Relaxed surfaces of Re2N (P63/mmc)

Miller indices refer to the conventional cell with roughly a = 2.9 Å, c = 9.8 Å. A slab's termination, or an adsorbate's site, needn't be the most stable one. Unless it was free, the lattice is the bulk crystal's, which may come from another functional.

A (0001) slab with N beyond the crystal's formula (3 N and 4 Re atoms), relaxed in r2SCAN:
7
Lattice="2.8395 0 0 -1.4197 2.4591 0 0 0 24.3282" pbc="T T F"
N 0 1.639 7.441
Re 1.42 0.82 8.563
Re 0 1.639 10.728
N 1.42 0.82 12.164
Re 0 1.639 13.601
Re 1.42 0.82 15.766
N 0 1.639 16.887

A (0001) slab (6 N and 12 Re atoms), relaxed in r2SCAN:
18
Lattice="2.8395 0 0 0 4.9181 0 0 0 29.2323" pbc="T T F"
N 1.42 4.2 7.575
Re 0 3.272 8.615
Re 1.42 0.867 8.692
Re 1.42 4.101 10.721
Re 0 1.646 10.752
N 0 3.281 12.115
N 1.42 0.813 12.206
Re 0 1.647 13.581
Re 1.42 4.089 13.571
Re 1.42 0.829 15.661
Re 0 3.272 15.651
N 1.42 4.105 17.026
N 0 1.637 17.117
Re 1.42 0.817 18.511
Re 0 3.272 18.48
Re 1.42 4.051 20.541
Re 0 1.646 20.617
N 1.42 0.718 21.657
